Relaxed point defects in K4Zn4H6Te3 (Cmc21)

Each is one defect in a periodic cell, named by the atoms that it adds and removes. Nearby atoms may have rearranged, and its site needn't be the most stable one. Unless it was free, the lattice is the bulk crystal's, which may come from another functional.

One Zn vacancy (H36K24Te18Zn23), relaxed in r2SCAN+rVV10:
101
Lattice="0 0 11.8705 -12.12 -7.8638 0 0 -15.7276 11.8705" pbc="T T T"
K -10.119 -8.969 2.603
K -3.947 -5.237 2.58
H -12.068 -9.154 4.586
Te -6.112 -6.567 4.915
Te -1.968 -6.534 5.016
Te -8.118 -10.604 5.072
Te -3.997 -2.743 5.087
Zn -4.038 -8.109 5.603
Zn -12.079 -7.981 5.675
H 0 -3.737 5.731
Zn -8.127 -8.004 5.905
Zn -6.304 -4.195 6.037
Zn -10.411 -12.031 6.099
Zn -1.72 -4.152 6.083
H -4.024 -8.321 7.198
H -12.045 -8.085 7.285
H -8.14 -8.02 7.52
H -0.039 -8.118 7.602
H -6.109 -4.141 7.628
H -10.206 -11.961 7.695
H -6.038 -12.003 7.663
H -1.9 -4.089 7.685
K -5.891 -6.814 8.427
K -12.024 -18.468 8.486
K -6.249 -14.662 8.51
K -8.122 -10.592 8.522
K -4.05 -10.543 8.504
K -12.103 -10.405 8.546
K -2.064 -6.682 8.559
K -10.043 -6.542 8.61
K -4.024 -2.803 8.591
K -10.077 -14.637 8.672
H -3.998 -6.586 10.387
H -8.068 -14.402 10.463
H -0.021 -14.086 10.662
Te -6.069 -9.28 10.908
Te -1.909 -9.246 10.89
Te -10.026 -9.021 10.935
Te -7.549 -5.257 10.895
Te -5.982 -17.058 10.966
Te -4.41 -13.082 10.965
Te -0.006 -5.088 11.004
Te -10.154 -17.175 11.146
Zn -4.009 -7.673 11.547
Zn -8.131 -15.535 11.604
H -8.255 -11.951 11.603
H -3.854 -4.093 11.603
Zn -12.096 -23.223 11.661
Zn -7.903 -7.666 11.901
Zn -4.062 -15.609 11.973
Zn -12.008 -15.547 11.959
Zn -6.589 -11.587 11.991
Zn -9.935 -11.455 11.969
Zn -2.825 -11.333 12.025
Zn -5.608 -3.761 11.951
Zn -2.216 -3.632 11.985
H -10.428 -19.887 12.631
H -10.386 -20.637 12.669
H -4.001 -7.509 13.147
H -8.024 -15.288 13.207
H -12.095 -23.112 13.275
H -7.98 -7.676 13.517
H -5.788 -19.463 13.566
H -4.015 -15.525 13.581
H -6.325 -11.655 13.58
H -10.097 -11.506 13.577
H -2.473 -11.502 13.586
H -0.058 -7.554 13.562
H -2.019 -3.666 13.591
K -7.986 -20.823 14.284
K -0.279 -12.941 14.374
K -6.12 -16.956 14.496
K -1.911 -16.897 14.525
K -10.045 -16.776 14.528
K -8.215 -13.088 14.519
K -4.296 -13.086 14.52
K -5.97 -9.104 14.48
K -2.054 -8.964 14.495
K 0.001 -5.045 14.502
H -3.999 -9.228 16.33
H -8.155 -17.108 16.358
Te -10.05 -22.177 16.726
Te -2.112 -14.413 16.848
Te -12.114 -18.454 16.888
Te -6.078 -14.494 16.922
Te -10.18 -14.419 16.934
H -7.997 -19.463 17.53
Zn -8.155 -16.045 17.555
H -4.105 -11.653 17.593
Zn -9.685 -19.873 17.873
Zn -4.046 -15.932 17.887
Zn -5.832 -12.08 17.938
Zn -2.347 -12.037 17.888
Zn -0.032 -8.063 17.857
H -8.173 -16.274 19.145
H -9.95 -19.78 19.457
H -4.025 -15.935 19.501
H -2.08 -11.925 19.477
K -1.982 -14.48 20.449
K -8.052 -18.445 20.576
Te -2.014 -16.928 22.819
